Relaxed point defects in Zr5Ti7O24 (Pc)

Each is one defect in a periodic cell, named by the atoms that it adds and removes. Nearby atoms may have rearranged, and its site needn't be the most stable one. Unless it was free, the lattice is the bulk crystal's, which may come from another functional.

P in place of one Ti atom (O96PTi27Zr20, charge -1), loosely relaxed in r2SCAN:
144
Lattice="-10.7032 0 0.0163 -5.3497 0 -10.0206 0 -14.3918 0" pbc="T T T"
O -12.39 -7.295 -9.797
O -7.044 -7.342 -9.83
O -15.092 -7.057 -9.835
O -9.742 -7.017 -9.829
O -12.228 -2.45 -9.404
O -6.896 -2.424 -9.413
O -14.818 -11.787 -9.292
O -9.47 -11.808 -9.321
O -11.338 -9.493 -9.201
O -5.997 -9.502 -9.212
O -14.04 -4.862 -9.217
O -8.683 -4.83 -9.225
O -6.8 -11.998 -9.04
O -9.494 -2.323 -8.954
O -12.137 -11.983 -8.898
O -14.82 -2.377 -8.938
O -13.922 -9.522 -8.766
O -8.588 -9.537 -8.759
O -5.922 -4.759 -8.747
O -11.266 -4.734 -8.746
O -8.499 -0.058 -8.476
O -5.808 -14.256 -8.379
O -13.842 -0.091 -8.438
O -11.148 -14.249 -8.32
Ti -12.686 -8.316 -8.164
Ti -7.345 -8.322 -8.164
Ti -10.037 -5.993 -8.181
Ti -4.692 -6.03 -8.186
Zr -10.3 -10.7 -7.78
Zr -4.926 -10.682 -7.79
Zr -13.005 -3.619 -7.834
Zr -7.66 -3.566 -7.821
Ti -12.794 -13.197 -7.556
Ti -7.422 -13.145 -7.632
Ti -10.074 -1.154 -7.49
Ti -4.762 -1.127 -7.526
O -11.039 -7.311 -7.302
O -5.692 -7.342 -7.322
O -13.725 -7.009 -7.324
O -8.373 -6.994 -7.34
O -13.924 -11.884 -6.877
O -8.589 -11.875 -6.887
O -5.97 -2.405 -6.865
O -11.311 -2.383 -6.838
O -12.11 -9.492 -6.708
O -6.753 -9.505 -6.697
O -4.11 -4.888 -6.723
O -9.452 -4.822 -6.722
O -5.939 -12.019 -6.597
O -14.078 -2.412 -6.49
O -8.668 -2.286 -6.488
O -11.324 -11.943 -6.414
O -12.211 -4.757 -6.254
O -6.865 -4.758 -6.271
O -9.514 -9.56 -6.224
O -4.149 -9.577 -6.209
O -7.068 -14.055 -5.993
O -4.373 -0.118 -5.977
O -12.372 -14.078 -5.919
O -9.733 -0.102 -5.836
Ti -10.769 -8.323 -5.66
Ti -13.427 -6.03 -5.66
Ti -8.086 -6.014 -5.673
Ti -5.412 -8.326 -5.639
Zr -13.144 -10.772 -5.322
Zr -7.782 -10.775 -5.324
Zr -5.162 -3.65 -5.338
Zr -10.508 -3.633 -5.281
Ti -5.462 -13.139 -5.055
Ti -10.771 -13.171 -5.04
Zr -13.375 -1.161 -5.025
Zr -7.934 -1.077 -4.907
O -12.416 -7.357 -4.81
O -7.071 -7.33 -4.84
O -9.727 -7.042 -4.815
O -4.363 -7.044 -4.821
O -4.1 -12.012 -4.398
O -6.846 -2.648 -4.378
O -9.5 -11.978 -4.341
O -12.16 -2.583 -4.327
O -11.364 -9.539 -4.206
O -8.718 -4.857 -4.222
O -3.331 -4.885 -4.225
O -6.578 -11.886 -4.105
O -5.968 -9.431 -4.145
O -4.106 -2.431 -3.954
O -12.122 -12.031 -3.93
O -9.472 -2.343 -3.944
O -5.93 -4.853 -3.755
O -8.582 -9.661 -3.717
O -3.234 -9.656 -3.733
O -11.29 -4.846 -3.74
O -5.855 -0.171 -3.724
O -11.219 -14.318 -3.422
O -3.189 -0.119 -3.316
Ti -7.378 -8.351 -3.151
Ti -2.044 -8.363 -3.159
Ti -4.684 -6.052 -3.159
Ti -10.054 -6.068 -3.146
O -8.571 -0.148 -3.066
Zr -10.374 -10.789 -2.888
Zr -5.002 -10.847 -2.892
Zr -7.644 -3.712 -2.793
Zr -2.309 -3.69 -2.791
Ti -4.819 -1.223 -2.616
Ti -2.134 -13.207 -2.527
Ti -10.225 -1.251 -2.532
P -7.731 -13.386 -2.28
O -11.049 -7.403 -2.318
O -5.715 -7.342 -2.318
O -8.387 -7.022 -2.314
O -3.028 -7.044 -2.304
O -11.35 -2.561 -1.872
O -5.985 -2.498 -1.901
O -3.401 -12.022 -1.824
O -1.476 -9.486 -1.685
O -9.47 -4.899 -1.694
O -4.099 -4.876 -1.711
O -8.84 -12.36 -1.639
O -6.911 -9.378 -1.614
O -11.494 -11.962 -1.507
O -8.715 -2.481 -1.442
O -3.365 -2.429 -1.44
O -6.103 -11.746 -1.33
O -9.58 -9.738 -1.258
O -4.234 -9.617 -1.276
O -6.844 -4.806 -1.214
O -1.501 -4.826 -1.222
O -4.48 -0.304 -0.963
O -7.279 -14.205 -0.897
O -1.791 -14.25 -0.931
O -9.872 -0.461 -0.837
Ti -5.42 -8.357 -0.668
Ti -10.751 -8.402 -0.647
Ti -8.099 -6.051 -0.64
Ti -2.754 -6.053 -0.628
Zr -7.814 -10.764 -0.283
Zr -2.526 -10.736 -0.323
Zr -10.515 -3.641 -0.307
Zr -5.145 -3.596 -0.334
Zr -10.648 -13.17 -0.083
Zr -5.366 -13.151 -0.054
Ti -2.791 -1.202 -0.053
Ti -8.189 -1.308 -0.02

P in place of one Ti atom (O96PTi27Zr20, atomic moments summing to 0.9 μB), loosely relaxed in r2SCAN:
144
Lattice="-10.7032 0 0.0163 -5.3497 0 -10.0206 0 -14.3918 0" pbc="T T T"
Zr -15.991 -13.207 -9.985
O -15.11 -7.025 -9.86
O -9.747 -7.021 -9.871
O -7.062 -7.352 -9.834
O -12.466 -7.387 -9.631
O -6.885 -2.464 -9.394
O -12.237 -2.432 -9.39
O -9.499 -11.791 -9.349
O -14.847 -11.683 -9.314
O -6.007 -9.511 -9.209
O -14.037 -4.861 -9.219
O -8.698 -4.847 -9.231
O -11.43 -9.382 -9.083
O -6.804 -12.013 -8.97
O -14.839 -2.337 -8.965
O -9.49 -2.33 -8.968
O -12.132 -11.953 -8.939
O -8.606 -9.548 -8.751
O -5.914 -4.786 -8.758
O -13.792 -9.338 -8.714
O -11.286 -4.723 -8.733
O -13.896 -0.009 -8.48
O -8.533 -0.048 -8.478
O -11.198 -14.262 -8.286
O -5.838 -14.284 -8.311
P -12.602 -8.325 -8.158
Ti -7.371 -8.327 -8.161
Ti -4.698 -6.055 -8.216
Ti -10.065 -6.031 -8.176
Zr -10.311 -10.724 -7.791
Zr -12.986 -3.634 -7.84
Zr -7.671 -3.626 -7.83
Zr -4.975 -10.665 -7.733
Ti -7.465 -13.181 -7.584
Ti -12.822 -13.148 -7.567
O -11.197 -7.452 -7.484
Ti -10.109 -1.187 -7.499
Ti -4.77 -1.205 -7.521
O -13.605 -7.216 -7.406
O -5.699 -7.352 -7.319
O -8.427 -7.035 -7.334
O -13.992 -11.873 -6.88
O -8.638 -11.903 -6.885
O -5.983 -2.428 -6.853
O -12.244 -9.38 -6.807
O -11.34 -2.403 -6.831
O -6.79 -9.511 -6.705
O -4.082 -4.966 -6.745
O -9.457 -4.853 -6.707
O -6.016 -11.955 -6.461
O -14.094 -2.408 -6.496
O -8.721 -2.349 -6.511
O -11.398 -11.892 -6.42
O -12.211 -4.809 -6.261
O -6.864 -4.781 -6.264
O -9.562 -9.598 -6.23
O -4.192 -9.586 -6.183
O -12.429 -14.051 -5.941
O -7.063 -14.072 -5.947
O -9.78 -0.107 -5.886
O -4.423 -0.129 -5.909
Ti -10.824 -8.331 -5.691
Ti -13.434 -6.103 -5.716
Ti -8.119 -6.031 -5.667
Ti -5.464 -8.327 -5.633
Zr -7.849 -10.777 -5.325
Zr -13.195 -10.745 -5.318
Zr -10.518 -3.669 -5.288
Zr -5.159 -3.69 -5.315
Ti -5.442 -13.186 -5.052
Ti -10.809 -13.165 -5.039
Zr -13.357 -1.16 -5.004
Zr -7.996 -1.152 -4.98
O -9.76 -7.017 -4.861
O -12.416 -7.372 -4.811
O -7.082 -7.37 -4.816
O -4.371 -7.067 -4.835
O -9.569 -11.948 -4.37
O -4.212 -11.944 -4.394
O -11.413 -9.574 -4.259
O -12.167 -2.606 -4.34
O -6.808 -2.621 -4.348
O -6.035 -9.545 -4.186
O -8.69 -4.877 -4.199
O -3.337 -4.903 -4.246
O -6.823 -12.055 -3.954
O -4.117 -2.411 -3.957
O -12.18 -12.052 -3.934
O -9.473 -2.387 -3.946
O -8.623 -9.636 -3.724
O -3.268 -9.641 -3.706
O -11.277 -4.853 -3.723
O -5.921 -4.87 -3.745
O -5.852 -14.354 -3.468
O -11.204 -14.337 -3.456
O -8.516 -0.1 -3.276
O -3.16 -0.117 -3.303
Ti -2.022 -8.373 -3.166
Ti -10.029 -6.082 -3.157
Ti -4.658 -6.069 -3.162
Ti -7.388 -8.375 -3.149
Zr -10.36 -10.769 -2.831
Zr -4.983 -10.786 -2.826
Zr -7.621 -3.71 -2.769
Zr -2.287 -3.708 -2.808
Ti -10.139 -1.221 -2.552
Ti -4.78 -1.237 -2.569
Ti -7.455 -13.177 -2.477
Ti -2.083 -13.213 -2.492
O -11.057 -7.409 -2.334
O -5.723 -7.37 -2.299
O -8.382 -7.064 -2.278
O -3.025 -7.056 -2.313
O -11.296 -2.502 -1.871
O -5.944 -2.512 -1.875
O -8.68 -11.979 -1.79
O -3.313 -11.988 -1.829
O -6.817 -9.502 -1.655
O -1.443 -9.536 -1.707
O -9.429 -4.9 -1.69
O -4.083 -4.881 -1.721
O -11.399 -12.024 -1.482
O -6.06 -12.016 -1.492
O -3.32 -2.433 -1.46
O -8.681 -2.433 -1.446
O -9.56 -9.627 -1.229
O -4.235 -9.641 -1.205
O -6.829 -4.839 -1.2
O -1.486 -4.814 -1.223
O -7.097 -14.264 -0.876
O -1.726 -14.269 -0.88
O -9.747 -0.314 -0.922
O -4.383 -0.324 -0.941
Ti -10.781 -8.367 -0.643
Ti -5.424 -8.335 -0.648
Ti -8.091 -6.079 -0.61
Ti -2.748 -6.046 -0.638
Zr -2.497 -10.744 -0.285
Zr -10.496 -3.633 -0.324
Zr -5.139 -3.633 -0.306
Zr -7.857 -10.677 -0.248
Ti -2.746 -1.23 -0.055
Zr -5.331 -13.253 0.007
Ti -8.12 -1.221 -0.042

P in place of one Ti atom (O96PTi27Zr20, charge +1), relaxed in HSE06:
144
Lattice="-10.7032 0 0.0163 -5.3497 0 -10.0206 0 -14.3918 0" pbc="T T T"
Zr -16.006 -13.206 -9.996
O -15.125 -7.021 -9.852
O -7.081 -7.341 -9.814
O -9.772 -7.005 -9.835
O -12.469 -7.371 -9.598
O -9.51 -11.782 -9.359
O -6.899 -2.458 -9.407
O -12.252 -2.446 -9.399
O -14.859 -11.685 -9.316
O -6.004 -9.496 -9.19
O -14.028 -4.878 -9.196
O -8.696 -4.865 -9.205
O -11.405 -9.342 -9.053
O -12.135 -11.956 -8.951
O -6.813 -12.024 -8.983
O -14.841 -2.325 -8.984
O -9.496 -2.324 -8.988
O -5.898 -4.775 -8.757
O -8.587 -9.548 -8.743
O -13.763 -9.332 -8.707
O -11.254 -4.741 -8.739
O -8.504 -0.06 -8.467
O -13.865 -0.023 -8.472
O -11.174 -14.259 -8.295
O -5.817 -14.281 -8.313
Ti -4.713 -6.052 -8.209
Ti -10.063 -6.006 -8.174
P -12.591 -8.314 -8.144
Ti -7.373 -8.327 -8.149
Zr -10.307 -10.727 -7.794
Zr -12.994 -3.626 -7.841
Zr -7.658 -3.608 -7.842
Zr -4.976 -10.674 -7.731
Ti -12.81 -13.156 -7.571
Ti -7.457 -13.185 -7.58
O -11.173 -7.424 -7.453
Ti -10.114 -1.191 -7.513
Ti -4.77 -1.206 -7.534
O -13.583 -7.22 -7.388
O -5.694 -7.351 -7.303
O -8.429 -7.032 -7.318
O -13.973 -11.874 -6.89
O -8.62 -11.9 -6.89
O -5.964 -2.437 -6.866
O -12.23 -9.348 -6.79
O -11.324 -2.417 -6.847
O -6.794 -9.498 -6.684
O -4.095 -4.991 -6.72
O -9.486 -4.886 -6.696
O -6.01 -11.967 -6.473
O -14.087 -2.402 -6.519
O -8.721 -2.355 -6.533
O -11.389 -11.9 -6.433
O -12.23 -4.805 -6.259
O -6.893 -4.78 -6.265
O -9.578 -9.592 -6.221
O -4.205 -9.593 -6.179
O -12.424 -14.056 -5.947
O -7.062 -14.077 -5.948
O -9.787 -0.118 -5.896
O -4.428 -0.137 -5.914
Ti -10.808 -8.343 -5.654
Ti -13.426 -6.085 -5.692
Ti -8.101 -6.035 -5.658
Ti -5.451 -8.33 -5.623
Zr -13.195 -10.752 -5.331
Zr -7.841 -10.785 -5.325
Zr -10.533 -3.66 -5.283
Zr -5.169 -3.683 -5.312
Ti -5.438 -13.192 -5.064
Ti -10.802 -13.169 -5.05
Zr -13.372 -1.158 -5.015
Zr -8.016 -1.156 -4.997
O -12.433 -7.362 -4.797
O -7.097 -7.363 -4.799
O -4.385 -7.073 -4.811
O -9.781 -7.046 -4.84
O -9.58 -11.945 -4.377
O -4.221 -11.946 -4.405
O -12.182 -2.612 -4.35
O -6.826 -2.626 -4.358
O -11.403 -9.554 -4.254
O -6.022 -9.526 -4.162
O -8.689 -4.905 -4.191
O -3.324 -4.917 -4.226
O -12.18 -12.061 -3.955
O -6.821 -12.064 -3.971
O -9.483 -2.378 -3.96
O -4.128 -2.395 -3.974
O -8.601 -9.642 -3.717
O -3.244 -9.649 -3.709
O -5.904 -4.861 -3.741
O -11.259 -4.85 -3.715
O -11.176 -14.328 -3.454
O -5.821 -14.339 -3.464
O -8.494 -0.104 -3.283
O -3.136 -0.12 -3.304
Ti -2.035 -8.374 -3.151
Ti -4.67 -6.066 -3.152
Ti -7.39 -8.382 -3.129
Ti -10.039 -6.073 -3.129
Zr -10.343 -10.778 -2.829
Zr -4.972 -10.796 -2.842
Zr -7.62 -3.706 -2.776
Zr -2.284 -3.696 -2.805
Ti -10.128 -1.212 -2.553
Ti -4.77 -1.22 -2.573
Ti -7.455 -13.173 -2.49
Ti -2.08 -13.201 -2.506
O -11.054 -7.405 -2.324
O -5.715 -7.36 -2.275
O -8.373 -7.065 -2.265
O -3.025 -7.063 -2.295
O -11.28 -2.5 -1.88
O -5.93 -2.507 -1.89
O -8.661 -11.97 -1.803
O -3.293 -11.979 -1.838
O -1.452 -9.521 -1.694
O -9.438 -4.911 -1.672
O -4.089 -4.889 -1.707
O -6.83 -9.473 -1.617
O -11.391 -12.03 -1.503
O -6.051 -12.017 -1.519
O -8.67 -2.422 -1.462
O -3.32 -2.421 -1.47
O -9.579 -9.626 -1.223
O -4.252 -9.63 -1.205
O -6.855 -4.837 -1.196
O -1.506 -4.809 -1.219
O -7.104 -14.256 -0.883
O -1.734 -14.262 -0.886
O -9.745 -0.312 -0.924
O -4.385 -0.316 -0.943
Ti -10.779 -8.372 -0.633
Ti -5.413 -8.337 -0.645
Ti -8.09 -6.078 -0.594
Ti -2.744 -6.044 -0.638
Zr -2.502 -10.745 -0.279
Zr -10.495 -3.622 -0.326
Zr -5.139 -3.608 -0.332
Zr -7.871 -10.674 -0.237
Ti -8.114 -1.22 -0.055
Ti -2.75 -1.215 -0.064
Zr -5.35 -13.241 -0.01

P in place of one Ti atom (O96PTi27Zr20, atomic moments summing to 0.9 μB), loosely relaxed in HSE06:
144
Lattice="-10.7032 0 0.0163 -5.3497 0 -10.0206 0 -14.3918 0" pbc="T T T"
Zr -16.013 -13.2 -9.998
O -9.741 -7.055 -9.876
O -15.122 -7.027 -9.85
O -7.073 -7.338 -9.816
O -12.462 -7.369 -9.588
O -9.52 -11.781 -9.363
O -6.911 -2.467 -9.403
O -12.261 -2.401 -9.403
O -14.867 -11.677 -9.317
O -6.005 -9.499 -9.192
O -14.04 -4.877 -9.204
O -8.693 -4.831 -9.237
O -11.427 -9.376 -9.065
O -12.149 -11.965 -8.964
O -6.823 -12.024 -8.993
O -14.861 -2.32 -9
O -9.508 -2.3 -9
O -5.905 -4.785 -8.753
O -8.594 -9.552 -8.744
O -13.778 -9.326 -8.703
O -11.302 -4.639 -8.724
O -13.869 -0.017 -8.475
O -8.506 -0.044 -8.475
O -11.173 -14.25 -8.29
O -5.817 -14.281 -8.316
Ti -4.712 -6.056 -8.205
Ti -10.07 -6.027 -8.171
P -12.595 -8.323 -8.126
Ti -7.379 -8.324 -8.148
Zr -12.965 -3.634 -7.869
Zr -10.314 -10.728 -7.796
Zr -7.67 -3.632 -7.832
Zr -4.982 -10.67 -7.725
Ti -12.811 -13.156 -7.569
Ti -7.456 -13.185 -7.585
Ti -10.106 -1.185 -7.511
Ti -4.77 -1.217 -7.536
O -11.219 -7.506 -7.44
O -13.602 -7.225 -7.383
O -5.692 -7.358 -7.306
O -8.412 -7.057 -7.295
O -13.975 -11.875 -6.889
O -8.621 -11.896 -6.893
O -5.96 -2.447 -6.864
O -12.264 -9.395 -6.779
O -11.314 -2.403 -6.832
O -6.8 -9.504 -6.687
O -4.094 -4.996 -6.722
O -9.437 -4.833 -6.674
O -8.694 -2.318 -6.554
O -6.007 -11.972 -6.481
O -14.081 -2.398 -6.53
O -11.385 -11.913 -6.442
O -12.217 -4.819 -6.262
O -6.87 -4.791 -6.258
O -9.587 -9.6 -6.222
O -4.214 -9.595 -6.173
O -7.06 -14.08 -5.954
O -12.427 -14.062 -5.946
O -9.781 -0.105 -5.89
O -4.429 -0.135 -5.918
Ti -10.819 -8.334 -5.679
Ti -13.424 -6.087 -5.702
Ti -8.115 -6.026 -5.668
Ti -5.463 -8.325 -5.62
Zr -13.201 -10.752 -5.324
Zr -7.849 -10.782 -5.326
Zr -10.523 -3.669 -5.29
Zr -5.162 -3.694 -5.313
Ti -5.441 -13.199 -5.061
Ti -10.807 -13.172 -5.049
Zr -13.374 -1.17 -5.021
Zr -8.007 -1.152 -4.991
O -12.431 -7.366 -4.803
O -7.096 -7.366 -4.796
O -4.385 -7.078 -4.813
O -9.782 -7.037 -4.845
O -9.589 -11.94 -4.375
O -4.231 -11.946 -4.402
O -6.829 -2.637 -4.358
O -11.413 -9.56 -4.256
O -12.19 -2.62 -4.346
O -6.029 -9.534 -4.166
O -8.672 -4.913 -4.168
O -3.323 -4.919 -4.233
O -12.19 -12.065 -3.96
O -6.837 -12.069 -3.983
O -9.489 -2.374 -3.979
O -4.138 -2.396 -3.985
O -8.612 -9.639 -3.721
O -3.252 -9.645 -3.706
O -11.253 -4.853 -3.719
O -5.896 -4.866 -3.738
O -5.827 -14.352 -3.474
O -11.179 -14.33 -3.454
O -8.497 -0.101 -3.283
O -3.139 -0.116 -3.314
Ti -2.034 -8.372 -3.153
Ti -7.388 -8.383 -3.134
Ti -10.033 -6.078 -3.135
Ti -4.662 -6.072 -3.147
Zr -10.348 -10.767 -2.832
Zr -4.975 -10.79 -2.838
Zr -7.609 -3.715 -2.765
Zr -2.282 -3.706 -2.805
Ti -10.127 -1.216 -2.558
Ti -4.772 -1.236 -2.569
Ti -7.458 -13.165 -2.491
Ti -2.083 -13.209 -2.509
O -11.048 -7.411 -2.327
O -5.712 -7.375 -2.284
O -8.373 -7.074 -2.259
O -3.013 -7.053 -2.309
O -11.27 -2.507 -1.88
O -5.918 -2.523 -1.883
O -8.654 -11.96 -1.8
O -3.291 -11.976 -1.84
O -1.455 -9.521 -1.696
O -9.437 -4.916 -1.668
O -4.085 -4.891 -1.711
O -6.836 -9.49 -1.631
O -11.385 -12.028 -1.512
O -6.037 -12.033 -1.535
O -8.666 -2.417 -1.476
O -3.295 -2.403 -1.496
O -9.582 -9.623 -1.22
O -4.253 -9.644 -1.206
O -6.852 -4.853 -1.197
O -1.496 -4.813 -1.225
O -7.108 -14.251 -0.885
O -1.736 -14.26 -0.887
O -9.752 -0.301 -0.934
O -4.388 -0.316 -0.948
Ti -10.789 -8.371 -0.629
Ti -5.414 -8.34 -0.636
Ti -8.094 -6.085 -0.592
Ti -2.754 -6.035 -0.622
Zr -2.512 -10.74 -0.283
Zr -10.502 -3.634 -0.324
Zr -5.144 -3.641 -0.289
Zr -7.873 -10.657 -0.228
Ti -8.127 -1.206 -0.059
Ti -2.751 -1.224 -0.068
Zr -5.352 -13.249 -0.01

P in place of one Ti atom (O96PTi27Zr20, charge -1), loosely relaxed in HSE06:
144
Lattice="-10.7032 0 0.0163 -5.3497 0 -10.0206 0 -14.3918 0" pbc="T T T"
Zr -16.012 -13.217 -10.002
O -7.05 -7.329 -9.827
O -9.732 -7.052 -9.791
O -15.07 -7.043 -9.805
O -9.474 -11.831 -9.374
O -11.345 -9.679 -9.353
O -6.909 -2.457 -9.406
O -12.261 -2.443 -9.396
O -14.849 -11.722 -9.346
O -6.026 -9.497 -9.212
O -14.01 -4.894 -9.159
O -8.676 -4.836 -9.22
O -12.171 -12.039 -8.985
O -6.792 -12.003 -8.983
O -14.865 -2.323 -9.009
O -9.513 -2.308 -9.006
O -8.609 -9.544 -8.763
O -5.901 -4.763 -8.757
O -11.256 -4.739 -8.741
O -13.965 -9.498 -8.552
O -8.505 -0.051 -8.483
O -13.873 -0.04 -8.478
O -11.177 -14.285 -8.292
O -5.819 -14.285 -8.319
Ti -7.374 -8.311 -8.159
Ti -4.715 -6.013 -8.174
Ti -10.05 -6.021 -8.139
Zr -10.29 -10.725 -7.866
P -12.934 -8.401 -7.909
Zr -5.005 -10.704 -7.777
Zr -12.979 -3.64 -7.836
Zr -7.658 -3.614 -7.831
Ti -12.829 -13.169 -7.575
Ti -7.457 -13.174 -7.589
Ti -10.098 -1.194 -7.511
Ti -4.761 -1.206 -7.532
O -5.717 -7.352 -7.329
O -8.347 -6.98 -7.326
O -13.817 -7.232 -7.161
O -10.949 -7.188 -7.121
O -13.99 -11.906 -6.88
O -8.621 -11.896 -6.899
O -5.942 -2.445 -6.87
O -11.295 -2.42 -6.837
O -6.82 -9.497 -6.715
O -4.109 -4.934 -6.703
O -9.435 -4.831 -6.699
O -12.335 -9.324 -6.647
O -8.676 -2.307 -6.561
O -6.025 -11.977 -6.478
O -11.392 -11.891 -6.473
O -14.054 -2.365 -6.548
O -9.616 -9.588 -6.261
O -6.867 -4.769 -6.256
O -4.263 -9.642 -6.167
O -12.246 -4.779 -6.247
O -12.417 -14.064 -5.954
O -7.063 -14.09 -5.976
O -9.78 -0.089 -5.9
O -4.429 -0.126 -5.917
Ti -10.78 -8.292 -5.622
Ti -5.446 -8.332 -5.65
Ti -13.451 -6.062 -5.612
Ti -8.089 -6.012 -5.644
Zr -13.225 -10.791 -5.304
Zr -7.857 -10.764 -5.33
Zr -10.539 -3.677 -5.274
Zr -5.177 -3.686 -5.29
Ti -5.448 -13.173 -5.062
Ti -10.807 -13.137 -5.075
Zr -13.37 -1.151 -5.018
Zr -8.018 -1.13 -4.991
O -7.078 -7.359 -4.833
O -4.394 -7.059 -4.8
O -9.711 -7.048 -4.765
O -12.408 -7.327 -4.735
O -9.608 -11.916 -4.376
O -4.258 -11.933 -4.388
O -6.831 -2.608 -4.366
O -12.195 -2.608 -4.342
O -6.053 -9.552 -4.228
O -11.387 -9.547 -4.185
O -8.707 -4.851 -4.21
O -3.346 -4.886 -4.206
O -12.212 -12.087 -3.99
O -6.883 -12.096 -4.017
O -4.138 -2.379 -3.992
O -9.505 -2.35 -3.987
O -8.612 -9.623 -3.736
O -3.243 -9.629 -3.737
O -5.92 -4.86 -3.738
O -11.277 -4.847 -3.724
O -11.178 -14.325 -3.469
O -5.835 -14.348 -3.483
O -8.501 -0.09 -3.28
O -3.139 -0.111 -3.312
Ti -7.366 -8.368 -3.153
Ti -2.022 -8.385 -3.137
Ti -10.033 -6.07 -3.123
Ti -4.687 -6.097 -3.13
Zr -10.314 -10.727 -2.804
Zr -4.973 -10.722 -2.804
Zr -7.621 -3.687 -2.785
Zr -2.279 -3.697 -2.794
Ti -10.129 -1.193 -2.569
Ti -4.772 -1.214 -2.585
Ti -7.436 -13.157 -2.495
Ti -2.067 -13.206 -2.512
O -5.65 -7.453 -2.398
O -8.366 -7.012 -2.368
O -11.039 -7.384 -2.281
O -3.006 -7.043 -2.291
O -3.257 -11.974 -1.858
O -11.279 -2.49 -1.883
O -5.923 -2.481 -1.894
O -8.601 -11.93 -1.808
O -6.77 -9.567 -1.745
O -1.396 -9.535 -1.7
O -9.456 -4.866 -1.7
O -4.099 -4.895 -1.691
O -5.985 -12.077 -1.564
O -11.351 -12.044 -1.536
O -8.67 -2.403 -1.481
O -3.31 -2.417 -1.486
O -4.153 -9.632 -1.276
O -9.514 -9.586 -1.191
O -1.502 -4.801 -1.215
O -6.852 -4.75 -1.216
O -4.376 -0.316 -0.957
O -7.099 -14.276 -0.889
O -1.735 -14.267 -0.891
O -9.742 -0.3 -0.938
Ti -5.448 -8.368 -0.588
Ti -10.758 -8.343 -0.609
Ti -8.085 -6.06 -0.644
Ti -2.759 -6.039 -0.623
Zr -2.514 -10.721 -0.313
Zr -10.503 -3.612 -0.34
Zr -5.155 -3.627 -0.33
Zr -7.819 -10.653 -0.226
O -6.972 -7.305 -0.161
Ti -8.116 -1.224 -0.06
Ti -2.756 -1.222 -0.064
Zr -5.351 -13.272 -0.005
